Relaxed structures from a DFT study of interstitial Co in GeSi3 (P-4m2)

They can include metastable forms and reference structures, such as a clean host or a free molecule. Learned potentials proposed many of the starting structures, and made any amorphous part.

A periodic cell (CoGe12Si36, charge -1, atomic moments summing to 1.1 μB), relaxed in r2SCAN:
49
Lattice="-3.8855 -7.7711 -5.4926 3.8855 -7.7711 5.4926 -7.7711 3.8855 5.4926" pbc="T T T"
Si -1.997 -5.898 -2.763
Si -5.845 -5.842 -2.742
Si -1.91 -11.669 -1.405
Si -5.849 -7.782 -1.403
Si -1.957 -7.775 -1.382
Si -5.821 -3.896 -1.416
Si -1.878 -3.898 -1.39
Ge -3.862 -11.667 0.003
Ge -3.905 -7.783 0.012
Ge -0.003 -7.758 -0.003
Ge -7.774 -3.854 -0.012
Ge -3.849 -3.894 -0.029
Ge 0.001 -0.035 0.006
Ge 0.024 -3.889 0.052
Si -0.039 -13.637 1.396
Si -3.916 -9.722 1.409
Si -0.048 -9.696 1.394
Si -7.784 -5.825 1.385
Si -3.891 -5.839 1.397
Si 0.005 -5.848 1.431
Si -3.875 -1.962 1.413
Si 0.017 -1.942 1.446
Si -7.766 -1.956 1.457
Si -5.865 -9.742 2.722
Si -1.973 -9.728 2.745
Si 1.878 -9.675 2.732
Si -5.841 -5.825 2.718
Si -1.947 -5.829 2.748
Si -9.693 -5.83 2.767
Si 1.943 -5.849 2.766
Si -5.809 -1.964 2.761
Si -1.935 -1.956 2.759
Si -5.854 -7.783 4.028
Si -5.838 -11.66 4.079
Si -1.924 -7.782 4.082
Si 1.933 -7.796 4.115
Si -5.832 -3.91 4.083
Si -1.933 -3.9 4.091
Si -5.843 -0.013 4.079
Ge -3.9 -7.785 5.4
Ge -7.738 -7.779 5.522
Ge -0.004 -7.781 5.527
Ge -3.889 -3.947 5.491
Ge -3.908 -0.014 5.497
Si -0.013 -5.834 6.91
Si -3.919 -1.977 6.88
Si -3.895 -5.848 6.957
Co -5.08 -7.792 7.45
Si -1.936 -5.832 8.254

A periodic cell (CoGe12Si36, charge -3), relaxed in r2SCAN:
49
Lattice="-3.8855 -7.7711 -5.4926 3.8855 -7.7711 5.4926 -7.7711 3.8855 5.4926" pbc="T T T"
Si -1.994 -5.862 -2.72
Si -5.846 -5.834 -2.735
Si -1.889 -11.668 -1.405
Si -5.853 -7.782 -1.417
Si -1.959 -7.777 -1.418
Si -5.828 -3.895 -1.405
Si -1.904 -3.898 -1.375
Ge -3.846 -11.666 0.018
Ge -3.9 -7.784 0.004
Ge -0.012 -7.767 -0.001
Ge -7.789 -3.858 0.013
Ge -3.856 -3.896 0.006
Ge -0.006 -0.028 0.01
Ge 0.024 -3.885 0.056
Si -0.032 -13.642 1.418
Si -3.92 -9.711 1.413
Si -0.035 -9.701 1.409
Si -3.901 -5.851 1.405
Si -7.788 -5.843 1.383
Si 0.014 -5.842 1.418
Si -7.779 -1.923 1.418
Si -3.886 -1.947 1.417
Si 0.017 -1.941 1.443
Si -5.864 -9.735 2.73
Si -1.967 -9.737 2.745
Si -5.847 -5.841 2.734
Si -1.935 -5.82 2.742
Si -5.831 -1.958 2.75
Si 1.879 -9.71 2.778
Si -9.691 -5.847 2.771
Si 1.945 -5.831 2.772
Si -1.934 -1.961 2.761
Si -5.832 -7.788 4.033
Si -1.906 -7.778 4.044
Si -5.844 -11.666 4.068
Si 1.939 -7.793 4.079
Si -5.836 -3.903 4.074
Si -1.932 -3.9 4.097
Si -5.854 -0.007 4.057
Ge -3.853 -7.785 5.386
Ge -7.713 -7.786 5.545
Ge 0.007 -7.78 5.513
Ge -3.897 -3.945 5.515
Ge -3.913 -0.016 5.489
Si -3.908 -5.876 6.922
Si -0.017 -5.848 6.911
Si -3.921 -1.962 6.879
Co -5.092 -7.792 7.435
Si -1.953 -5.83 8.234

A periodic cell (CoGe12Si36, charge -2, atomic moments summing to 0.3 μB), relaxed in r2SCAN:
49
Lattice="-3.8855 -7.7711 -5.4926 3.8855 -7.7711 5.4926 -7.7711 3.8855 5.4926" pbc="T T T"
Si -1.996 -5.867 -2.726
Si -5.846 -5.837 -2.737
Si -1.915 -11.668 -1.401
Si -5.839 -7.781 -1.408
Si -1.937 -7.771 -1.407
Si -5.843 -3.894 -1.404
Si -1.913 -3.895 -1.375
Ge -3.872 -11.667 0.01
Ge -3.885 -7.782 0.002
Ge 0 -7.766 0.003
Ge -7.796 -3.856 0.012
Ge -3.874 -3.897 -0.008
Ge 0.016 -3.887 0.048
Ge 0.005 -0.03 0.012
Si -0.031 -13.637 1.411
Si -3.916 -9.718 1.406
Si -0.036 -9.704 1.403
Si -7.784 -5.834 1.381
Si -3.897 -5.842 1.399
Si 0.015 -5.839 1.419
Si -3.882 -1.958 1.413
Si -7.773 -1.928 1.421
Si 0.018 -1.947 1.442
Si -5.863 -9.734 2.729
Si -1.969 -9.73 2.746
Si -5.845 -5.838 2.732
Si -1.938 -5.827 2.745
Si 1.877 -9.705 2.771
Si -9.692 -5.836 2.77
Si 1.946 -5.84 2.77
Si -5.827 -1.959 2.75
Si -1.936 -1.957 2.762
Si -5.838 -7.786 4.044
Si -5.838 -11.665 4.072
Si -1.897 -7.779 4.063
Si 1.958 -7.797 4.087
Si -5.833 -3.904 4.076
Si -1.95 -3.9 4.099
Si -5.851 -0.008 4.068
Ge -3.855 -7.787 5.389
Ge -7.733 -7.786 5.532
Ge 0.023 -7.783 5.514
Ge -3.908 -3.948 5.513
Ge -3.905 -0.015 5.489
Si -3.902 -5.873 6.923
Si -0.014 -5.841 6.906
Si -3.916 -1.97 6.876
Co -5.096 -7.792 7.434
Si -1.95 -5.831 8.237

A periodic cell (CoGe12Si36, atomic moments summing to 0.9 μB), relaxed in r2SCAN:
49
Lattice="-3.8855 -7.7711 -5.4926 3.8855 -7.7711 5.4926 -7.7711 3.8855 5.4926" pbc="T T T"
Si -1.996 -5.903 -2.774
Si -5.844 -5.844 -2.745
Si -1.936 -11.669 -1.404
Si -5.835 -7.78 -1.396
Si -1.938 -7.767 -1.372
Si -5.835 -3.896 -1.417
Si -1.886 -3.894 -1.387
Ge 0.009 -11.664 0.015
Ge -3.892 -7.781 0.01
Ge -7.781 -3.854 -0.014
Ge -3.866 -3.894 -0.043
Ge 0.018 -3.892 0.047
Si -0.037 -13.631 1.387
Si -3.913 -9.729 1.403
Si -0.049 -9.698 1.389
Si -7.781 -5.816 1.385
Si -3.887 -5.829 1.39
Si 0.003 -5.848 1.433
Si -3.869 -1.973 1.409
Si 0.018 -1.946 1.443
Si -7.76 -1.966 1.46
Si -5.864 -9.741 2.722
Si -1.976 -9.722 2.746
Si 1.879 -9.668 2.719
Si -5.838 -5.821 2.716
Si 1.942 -5.86 2.762
Si -9.695 -5.818 2.764
Si -1.953 -5.835 2.753
Si -5.804 -1.967 2.761
Si -1.936 -1.953 2.76
Si -5.862 -7.781 4.039
Si -5.833 -11.659 4.083
Si -1.917 -7.782 4.103
Si 1.95 -7.802 4.121
Si -5.83 -3.911 4.086
Si -1.949 -3.899 4.094
Si -5.839 -0.015 4.091
Ge -3.905 -7.788 5.405
Ge 0.011 -7.784 5.53
Ge -7.764 -3.871 5.492
Ge -3.899 -3.948 5.488
Ge 0 -3.897 5.491
Ge -3.898 -0.014 5.497
Ge -7.762 3.849 5.498
Si -0.009 -5.829 6.908
Si -3.913 -1.985 6.879
Si -3.887 -5.84 6.959
Co -5.079 -7.792 7.453
Si -1.933 -5.833 8.258

A periodic cell (CoGe24Si72, charge -1), relaxed in r2SCAN:
97
Lattice="7.7711 0 -10.9852 3.8855 11.6566 -5.4926 7.7711 3.8855 10.9852" pbc="T T T"
Si 9.711 5.823 -13.729
Si 9.72 9.707 -13.727
Si 9.712 7.77 -12.382
Si 9.715 11.654 -12.378
Si 13.605 11.653 -12.388
Ge 11.651 7.772 -10.989
Ge 11.664 11.652 -10.982
Si 7.758 1.944 -9.583
Si 7.754 5.833 -9.583
Si 11.632 5.85 -9.569
Si 7.769 9.717 -9.58
Si 11.657 9.713 -9.572
Si 15.538 13.611 -9.6
Si 5.828 1.936 -8.235
Si 9.694 1.935 -8.246
Si 9.689 5.823 -8.244
Si 5.833 9.7 -8.23
Si 9.71 9.711 -8.236
Si 13.603 9.707 -8.232
Si 5.831 3.883 -6.888
Si 9.712 3.882 -6.904
Si 5.834 7.765 -6.884
Si 9.719 7.767 -6.891
Si 13.609 7.771 -6.881
Si 5.826 11.65 -6.893
Si 9.709 11.658 -6.893
Si 13.587 11.662 -6.896
Ge 7.778 3.883 -5.493
Ge 11.676 3.876 -5.541
Ge 7.78 7.766 -5.483
Ge 11.664 7.772 -5.484
Ge 7.763 11.647 -5.499
Ge 11.643 11.689 -5.485
Ge 15.532 11.657 -5.491
Si 3.875 1.938 -4.099
Si 7.769 1.946 -4.082
Si 3.875 5.835 -4.098
Si 7.774 5.825 -4.079
Si 11.658 5.812 -4.106
Si 3.885 9.717 -4.09
Si 7.774 9.718 -4.078
Si 11.647 9.733 -4.092
Si 15.539 9.712 -4.086
Si 11.658 13.62 -4.06
Si 15.549 13.599 -4.074
Si 5.811 1.929 -2.763
Si 5.813 5.832 -2.764
Si 13.596 5.821 -2.753
Si 9.673 13.563 -2.751
Si 13.602 13.588 -2.753
Si 1.948 1.942 -2.736
Si 9.72 1.944 -2.746
Si 9.724 5.821 -2.745
Si 5.825 9.702 -2.746
Si 9.719 9.722 -2.737
Si 13.592 9.712 -2.75
Si 1.954 3.886 -1.388
Si 5.81 3.883 -1.44
Si 9.742 3.889 -1.395
Si 13.594 3.881 -1.405
Si 5.824 7.762 -1.4
Si 9.699 7.769 -1.398
Si 13.583 7.769 -1.405
Si 9.724 11.674 -1.396
Si 13.602 11.658 -1.404
Ge 7.781 3.871 -0.093
Ge 3.903 3.887 0.023
Ge 11.668 3.883 0.016
Ge 7.757 7.718 0.006
Ge 11.645 7.766 0.006
Ge 15.534 7.77 -0.006
Ge 7.782 11.645 0.001
Ge 11.663 11.66 0
Ge 15.536 11.656 -0.002
Si 3.86 1.926 1.406
Si 7.764 5.809 1.439
Si 11.658 5.831 1.421
Si 7.759 9.688 1.394
Si 11.648 9.72 1.408
Si 11.668 13.595 1.422
Co 6.532 3.884 1.922
Si 9.714 5.826 2.742
Si 9.7 9.701 2.74
Si 13.589 9.707 2.749
Si 9.707 13.593 2.736
Si 5.786 5.867 2.758
Si 5.87 3.9 4.103
Si 9.693 3.88 4.081
Si 9.72 7.764 4.089
Si 9.697 11.654 4.083
Ge 7.778 3.88 5.524
Ge 11.639 3.878 5.479
Ge 7.782 7.762 5.496
Ge 11.655 7.769 5.491
Ge 11.646 11.658 5.481
Si 7.783 5.831 6.914
Ge 7.765 3.883 10.978

A periodic cell (CoGe24Si72, charge +1, atomic moments summing to 1.9 μB), relaxed in r2SCAN:
97
Lattice="7.7711 0 -10.9852 3.8855 11.6566 -5.4926 7.7711 3.8855 10.9852" pbc="T T T"
Si 9.716 7.779 -12.38
Si 9.714 11.648 -12.379
Si 13.602 11.647 -12.395
Ge 11.66 7.768 -10.982
Ge 11.662 11.656 -10.987
Si 7.731 1.943 -9.563
Si 7.776 5.838 -9.568
Si 11.652 5.837 -9.565
Si 7.78 9.713 -9.586
Si 11.661 9.712 -9.582
Si 15.542 13.599 -9.582
Si 9.714 1.943 -8.237
Si 9.713 5.84 -8.231
Si 9.717 9.716 -8.239
Si 13.602 9.714 -8.238
Si 13.605 13.599 -8.236
Si 5.828 3.892 -6.887
Si 9.715 3.896 -6.904
Si 5.83 7.763 -6.888
Si 9.718 7.781 -6.889
Si 13.602 7.771 -6.896
Si 5.83 11.62 -6.911
Si 9.727 11.667 -6.909
Si 13.6 11.656 -6.897
Ge 7.775 3.882 -5.495
Ge 11.654 3.88 -5.496
Ge 7.774 7.772 -5.491
Ge 11.662 7.773 -5.493
Ge 7.795 11.635 -5.491
Ge 11.66 11.653 -5.492
Ge 15.54 11.655 -5.493
Ge 19.405 15.522 -5.493
Si 3.894 1.943 -4.082
Si 7.785 1.94 -4.094
Si 3.894 5.829 -4.096
Si 7.774 5.825 -4.092
Si 11.643 5.826 -4.101
Si 3.892 9.704 -4.076
Si 7.766 9.703 -4.073
Si 11.658 9.711 -4.09
Si 15.536 9.709 -4.095
Si 11.665 13.599 -4.099
Si 15.54 13.596 -4.091
Si 5.84 1.944 -2.758
Si 13.585 5.828 -2.759
Si 17.486 9.745 -2.767
Si 5.831 5.828 -2.748
Si 9.712 5.828 -2.745
Si 5.828 9.703 -2.737
Si 9.719 9.714 -2.745
Si 13.6 9.716 -2.746
Si 9.749 13.6 -2.722
Si 13.6 13.601 -2.745
Si 17.48 13.601 -2.748
Si 1.944 3.924 -1.419
Si 5.841 3.878 -1.416
Si 9.715 3.886 -1.405
Si 13.586 3.894 -1.418
Si 5.834 7.762 -1.395
Si 9.715 7.77 -1.404
Si 13.587 7.763 -1.418
Si 9.715 11.649 -1.396
Si 13.599 11.658 -1.405
Co 1.946 1.94 0.016
Ge 3.908 3.907 0.001
Ge 7.774 3.89 0.001
Ge 11.655 3.882 0.002
Ge 7.777 7.773 0.003
Ge 11.656 7.772 0.001
Ge 15.52 7.792 -0.001
Ge 7.771 11.661 -0.001
Ge 11.661 11.657 0.001
Ge 15.539 11.655 -0.002
Si 3.927 1.943 1.424
Si 7.774 5.83 1.402
Si 11.65 5.826 1.397
Si 7.769 9.716 1.4
Si 11.653 9.713 1.402
Si 11.651 13.6 1.4
Si 5.835 5.829 2.747
Si 9.714 5.829 2.748
Si 9.711 9.715 2.744
Si 13.594 9.712 2.745
Si 9.714 13.598 2.748
Si 13.601 13.57 2.728
Si 13.568 5.827 2.771
Si 5.83 3.895 4.097
Si 9.715 3.887 4.089
Si 9.712 7.772 4.087
Si 9.709 11.655 4.088
Ge 7.777 3.887 5.496
Ge 11.651 3.888 5.496
Ge 7.774 7.767 5.493
Ge 11.65 7.768 5.495
Ge 11.652 11.66 5.489
Si 7.76 5.828 6.901
Si 9.712 5.829 8.239

A periodic cell (CoGe24Si72, charge -1), relaxed in r2SCAN:
97
Lattice="7.7711 0 -10.9852 3.8855 11.6566 -5.4926 7.7711 3.8855 10.9852" pbc="T T T"
Si 9.711 5.83 -13.727
Si 9.718 9.717 -13.732
Si 9.708 7.776 -12.39
Si 9.713 11.655 -12.383
Si 13.604 11.653 -12.386
Ge 7.768 7.766 -10.979
Ge 11.647 7.776 -10.991
Ge 11.66 11.652 -10.982
Si 7.764 1.936 -9.584
Si 7.759 5.822 -9.579
Si 11.634 5.846 -9.577
Si 7.771 9.71 -9.581
Si 11.656 9.709 -9.576
Si 15.539 13.603 -9.597
Si 5.83 1.942 -8.235
Si 9.699 1.94 -8.239
Si 9.695 5.828 -8.236
Si 5.829 9.704 -8.233
Si 9.711 9.714 -8.232
Si 13.6 9.712 -8.229
Si 13.606 13.593 -8.241
Si 5.829 3.882 -6.89
Si 9.716 3.882 -6.899
Si 5.831 7.765 -6.889
Si 9.718 7.768 -6.891
Si 13.611 7.765 -6.886
Si 5.825 11.649 -6.9
Si 9.713 11.658 -6.894
Si 13.58 11.657 -6.891
Ge 3.883 3.886 -5.489
Ge 7.776 3.882 -5.49
Ge 11.676 3.886 -5.523
Ge 7.776 7.767 -5.485
Ge 11.664 7.778 -5.485
Ge 7.763 11.646 -5.498
Ge 11.641 11.7 -5.471
Ge 15.533 11.657 -5.494
Si 3.877 1.931 -4.101
Si 7.771 1.937 -4.088
Si 3.877 5.832 -4.096
Si 7.773 5.822 -4.086
Si 11.655 5.821 -4.101
Si 3.889 9.711 -4.09
Si 7.774 9.709 -4.084
Si 11.649 9.728 -4.094
Si 15.541 9.711 -4.09
Si 11.656 13.631 -4.056
Si 15.548 13.593 -4.082
Si 5.815 1.934 -2.761
Si 5.817 5.838 -2.757
Si 1.947 1.949 -2.735
Si 9.721 5.831 -2.746
Si 13.596 5.83 -2.748
Si 5.83 9.71 -2.742
Si 9.717 9.71 -2.738
Si 13.594 9.717 -2.748
Si 9.674 13.56 -2.738
Si 13.605 13.593 -2.748
Si 1.955 3.888 -1.391
Si 5.814 3.884 -1.442
Si 9.746 3.883 -1.413
Si 13.594 3.883 -1.408
Si 5.829 7.767 -1.399
Si 9.696 7.764 -1.397
Si 13.59 7.771 -1.405
Si 9.723 11.654 -1.398
Si 13.605 11.657 -1.403
Ge 7.786 3.884 -0.092
Ge 3.904 3.885 0.023
Ge 11.665 3.884 0.016
Ge 7.756 7.727 0.024
Ge 11.647 7.768 0.002
Ge 15.538 7.768 -0.002
Ge 7.778 11.649 0.006
Ge 11.662 11.657 0.004
Ge 15.526 15.534 -0.011
Si 3.865 1.917 1.406
Si 7.77 5.79 1.438
Si 11.66 5.828 1.414
Si 7.759 9.695 1.398
Si 11.648 9.711 1.404
Si 11.663 13.592 1.413
Co 6.478 3.882 1.886
Si 9.717 5.831 2.747
Si 9.701 9.71 2.743
Si 9.707 13.598 2.74
Si 5.787 5.864 2.757
Si 13.59 9.711 2.751
Si 5.863 3.884 4.092
Si 9.698 3.881 4.081
Si 9.719 7.767 4.088
Si 9.702 11.656 4.082
Ge 7.774 3.883 5.517
Ge 7.781 7.764 5.501
Ge 11.647 11.659 5.486
Si 7.78 5.824 6.911
Ge 7.766 3.882 10.981

A periodic cell (CoGe24Si72, atomic moments summing to 1.2 μB), relaxed in r2SCAN:
97
Lattice="7.7711 0 -10.9852 3.8855 11.6566 -5.4926 7.7711 3.8855 10.9852" pbc="T T T"
Si 9.717 5.841 -13.725
Si 9.716 9.718 -13.731
Si 9.715 7.779 -12.382
Si 9.714 11.655 -12.385
Si 13.6 11.667 -12.405
Ge 7.771 7.765 -10.98
Ge 11.66 7.765 -10.984
Ge 7.771 11.656 -10.981
Ge 11.663 11.653 -10.992
Si 7.739 1.942 -9.566
Si 7.777 5.824 -9.571
Si 11.648 5.828 -9.57
Si 7.77 9.711 -9.58
Si 11.66 9.71 -9.586
Si 15.543 13.598 -9.586
Si 9.715 1.943 -8.274
Si 5.827 5.823 -8.237
Si 9.712 5.828 -8.228
Si 5.828 9.703 -8.233
Si 9.716 9.716 -8.242
Si 13.602 9.713 -8.241
Si 13.602 13.598 -8.239
Si 5.826 3.885 -6.893
Si 9.713 3.873 -6.911
Si 5.829 7.763 -6.892
Si 9.715 7.776 -6.895
Si 13.604 7.77 -6.898
Si 5.829 11.648 -6.902
Si 9.717 11.667 -6.912
Si 13.6 11.655 -6.896
Ge 3.882 3.885 -5.489
Ge 7.775 3.884 -5.499
Ge 11.653 3.88 -5.502
Ge 3.885 7.776 -5.489
Ge 7.773 7.775 -5.491
Ge 11.66 7.771 -5.497
Ge 7.789 11.645 -5.492
Ge 11.653 11.654 -5.497
Ge 15.544 11.655 -5.49
Ge 19.411 15.532 -5.492
Si 3.877 1.942 -4.085
Si 7.78 1.94 -4.099
Si 3.885 5.829 -4.089
Si 7.773 5.827 -4.093
Si 11.65 5.824 -4.1
Si 3.893 9.714 -4.079
Si 7.765 9.712 -4.078
Si 11.659 9.712 -4.092
Si 15.546 9.711 -4.087
Si 11.67 13.598 -4.098
Si 15.548 13.599 -4.091
Si 5.831 1.944 -2.766
Si 13.598 5.828 -2.766
Si 1.943 1.943 -2.727
Si 5.831 5.826 -2.749
Si 9.714 5.827 -2.746
Si 5.828 9.712 -2.736
Si 9.717 9.715 -2.747
Si 13.602 9.716 -2.748
Si 9.74 13.598 -2.742
Si 13.607 13.602 -2.747
Si 1.944 3.895 -1.41
Si 5.83 3.876 -1.417
Si 9.717 3.884 -1.403
Si 13.599 3.894 -1.419
Si 5.833 7.765 -1.401
Si 9.72 7.771 -1.405
Si 13.598 7.762 -1.419
Si 9.717 11.654 -1.402
Si 13.604 11.658 -1.405
Ge 3.902 3.897 0.002
Ge 7.769 3.888 -0.004
Ge 11.663 3.885 -0.002
Ge 7.776 7.773 -0.001
Ge 11.664 7.771 -0.001
Ge 15.527 7.779 0
Ge 7.768 11.66 -0.009
Ge 11.662 11.654 0
Co 1.948 1.94 0.054
Si 3.919 1.943 1.42
Si 7.769 5.829 1.401
Si 11.646 5.826 1.4
Si 7.771 9.718 1.398
Si 11.657 9.712 1.404
Si 11.658 13.598 1.403
Si 5.829 5.828 2.745
Si 9.708 5.83 2.748
Si 9.713 9.715 2.745
Si 9.715 13.598 2.744
Si 13.577 5.827 2.754
Si 5.83 3.886 4.089
Si 9.718 3.887 4.09
Si 9.712 7.773 4.091
Si 9.714 11.657 4.09
Ge 7.775 3.884 5.493
Ge 7.772 7.769 5.497
Si 7.78 5.825 6.899

A periodic cell (CoGe12Si36, charge +1, atomic moments summing to 1.9 μB), relaxed in r2SCAN:
49
Lattice="-3.8855 -7.7711 -5.4926 3.8855 -7.7711 5.4926 -7.7711 3.8855 5.4926" pbc="T T T"
Si -5.803 -5.83 -2.779
Si -5.807 -3.88 -1.454
Si -1.927 -11.649 -1.442
Si -5.795 -7.761 -1.442
Si -1.92 -7.758 -1.447
Si -1.935 -3.869 -1.43
Ge -7.729 -7.754 -0.039
Ge -3.857 -7.755 -0.037
Ge -7.729 -3.873 -0.032
Ge -3.882 -3.875 -0.036
Si 0.025 -13.586 1.362
Si -3.857 -9.7 1.357
Si 0.023 -9.701 1.362
Si -7.764 -5.816 1.366
Si -3.867 -5.817 1.363
Si 0.022 -5.819 1.361
Si -7.751 -1.923 1.371
Si -3.874 -1.931 1.366
Si 0.02 -1.938 1.363
Si -5.803 -9.697 2.694
Si -1.918 -9.713 2.71
Si -9.701 -5.818 2.717
Si -5.813 -5.809 2.695
Si -1.923 -5.801 2.703
Si -9.696 -1.918 2.726
Si -1.924 -1.919 2.707
Si -5.808 -1.973 2.758
Si -5.864 -7.754 4.022
Si -1.925 -7.756 4.028
Si 2.023 -7.76 4.01
Si -1.922 -3.865 4.035
Si -5.799 -11.602 4.076
Si -5.808 -3.91 4.088
Si -5.806 0.023 4.072
Ge -3.915 -7.755 5.411
Ge 0.08 -7.756 5.402
Ge 0.009 -3.871 5.449
Ge -7.741 -11.649 5.475
Ge -7.77 -7.758 5.468
Ge -7.763 -3.873 5.465
Ge -3.841 -3.869 5.455
Ge -7.767 0.009 5.46
Si -3.862 -1.928 6.849
Co -1.891 -7.799 6.921
Si -3.855 -5.814 6.859
Si 0.023 -5.816 6.855
Si -5.805 -5.835 8.201
Si -1.916 -5.779 8.245
Si -5.804 -1.92 8.191

A periodic cell (CoGe12Si36, charge +1, atomic moments summing to 1.9 μB), relaxed in r2SCAN:
49
Lattice="-3.8855 -7.7711 -5.4926 3.8855 -7.7711 5.4926 -7.7711 3.8855 5.4926" pbc="T T T"
Si -1.973 -9.695 -2.685
Si -5.844 -5.828 -2.694
Si -1.967 -5.836 -2.703
Si -1.958 -11.645 -1.36
Si -5.85 -7.769 -1.366
Si -5.848 -3.878 -1.366
Si -1.903 -3.872 -1.409
Si -1.982 -7.759 -1.349
Ge -7.777 -7.756 0.05
Ge -7.861 -3.876 -0.004
Ge -3.829 -3.882 -0.001
Ge -3.895 -11.649 0.052
Ge -0.029 -11.646 0.057
Ge -3.924 -7.77 0.053
Ge -0.049 -7.766 0.057
Ge -0.013 -3.879 0.061
Ge -0.048 0.01 0.054
Si -0.022 -13.592 1.445
Si -0.024 -9.708 1.449
Si -7.811 -5.809 1.449
Si -3.889 -5.825 1.444
Si -0.021 -5.824 1.448
Si -7.798 -1.935 1.447
Si -3.897 -1.942 1.448
Si -0.02 -1.931 1.444
Si -3.903 -9.711 1.452
Co -5.843 -3.933 1.483
Si -5.856 -9.689 2.773
Si -1.961 -9.697 2.801
Si 1.925 -9.687 2.78
Si -5.846 -5.832 2.843
Si -1.958 -5.807 2.797
Si 1.914 -5.814 2.798
Si -5.85 -1.902 2.839
Si -1.958 -1.947 2.801
Si -5.914 -11.636 4.096
Si -1.968 -7.754 4.124
Si 1.907 -7.759 4.134
Si -1.949 -3.878 4.14
Si -5.843 0.05 4.149
Si -5.854 -7.784 4.155
Si -5.854 -3.86 4.176
Ge -3.894 -7.761 5.536
Ge -0.039 -7.767 5.538
Ge -3.883 -3.872 5.542
Si -3.907 -5.82 6.929
Si -0.011 -5.823 6.937
Si -3.92 -1.929 6.939
Si -1.962 -5.811 8.264

A periodic cell (CoGe12Si36, charge -1), relaxed in r2SCAN:
49
Lattice="-3.8855 -7.7711 -5.4926 3.8855 -7.7711 5.4926 -7.7711 3.8855 5.4926" pbc="T T T"
Si -5.812 -5.844 -2.754
Si -1.927 -11.685 -1.427
Si -5.825 -7.787 -1.429
Si -1.931 -7.803 -1.43
Si -5.842 -3.9 -1.429
Si -1.925 -3.928 -1.429
Ge 0.008 -11.677 0.011
Ge -3.879 -7.752 -0.028
Ge -7.777 -3.908 -0.003
Ge -3.877 -3.853 -0.026
Si 0.002 -13.643 1.373
Si -3.903 -9.707 1.352
Si 0.021 -9.734 1.413
Si -7.769 -5.851 1.396
Si -0.001 -5.876 1.388
Si -3.882 -5.809 1.378
Si -7.771 -1.961 1.392
Si -0.001 -1.973 1.376
Si -3.879 -1.944 1.429
Si -2.006 -9.766 2.694
Si -5.825 -9.724 2.735
Si -9.719 -5.862 2.733
Si 1.936 -5.857 2.74
Si -5.82 -5.85 2.739
Si -1.944 -5.847 2.733
Si -9.72 -1.984 2.731
Si -5.83 -1.963 2.748
Si -1.926 -1.967 2.75
Co -0.065 -9.248 3.689
Si -1.912 -7.803 4.03
Si 1.875 -7.807 4.036
Si -5.844 -11.665 4.076
Si -5.818 -7.794 4.088
Si -5.831 -3.906 4.075
Si -1.942 -3.913 4.068
Si -5.823 -0.013 4.075
Ge -3.843 -7.802 5.468
Ge 3.824 -7.812 5.453
Ge -7.769 -3.936 5.483
Ge -3.881 -3.901 5.485
Ge 0.004 -3.883 5.458
Ge -7.767 -0.045 5.492
Ge -3.877 -0.02 5.483
Ge -0.011 -7.753 5.573
Si -3.875 -5.853 6.868
Si 0.011 -5.792 6.895
Si -3.888 -1.958 6.89
Si -5.789 -5.892 8.222
Si -1.939 -5.834 8.23

A periodic cell (CoGe12Si36, charge -1), relaxed in r2SCAN:
49
Lattice="-3.8855 -7.7711 -5.4926 3.8855 -7.7711 5.4926 -7.7711 3.8855 5.4926" pbc="T T T"
Si -5.82 -5.788 -2.762
Si -1.95 -11.651 -1.429
Si -1.943 -7.763 -1.434
Si -5.833 -7.731 -1.44
Si -5.751 -3.879 -1.352
Si -1.926 -3.871 -1.44
Ge -0.014 -11.651 -0.003
Ge -3.882 -7.786 -0.025
Ge -7.767 -7.749 -0.022
Ge -7.732 -3.864 -0.011
Ge -3.826 -3.88 0.025
Si -0.006 -13.614 1.371
Si -3.955 -9.716 1.388
Si -0.031 -9.705 1.389
Si -3.881 -5.85 1.392
Si -7.782 -5.812 1.381
Si -0.028 -5.834 1.374
Si -7.775 -1.918 1.386
Si -3.865 -1.913 1.39
Si -0.001 -1.926 1.369
Co -3.368 -11.687 2.486
Si -1.962 -9.752 2.727
Si -5.874 -9.647 2.71
Si -9.719 -5.824 2.725
Si -5.835 -5.795 2.724
Si -1.956 -5.844 2.74
Si 1.913 -5.814 2.717
Si -9.719 -1.934 2.723
Si -5.822 -1.901 2.719
Si -1.935 -1.918 2.74
Si -5.746 -11.618 3.995
Si -1.962 -7.814 4.039
Si 1.963 -7.763 4.044
Si -5.824 -3.847 4.05
Si -5.851 -7.73 4.075
Si -1.943 -3.881 4.063
Si -5.825 0.036 4.064
Ge -7.713 -11.653 5.429
Ge 0.006 -7.779 5.432
Ge -3.891 -7.755 5.47
Ge -7.766 -3.888 5.464
Ge -3.889 -3.864 5.472
Ge 0.002 -3.889 5.469
Ge -7.764 0.006 5.477
Si -0.014 -5.866 6.848
Si -3.897 -5.813 6.867
Si -3.927 -1.918 6.866
Si -5.842 -5.819 8.202
Si -1.936 -5.809 8.188
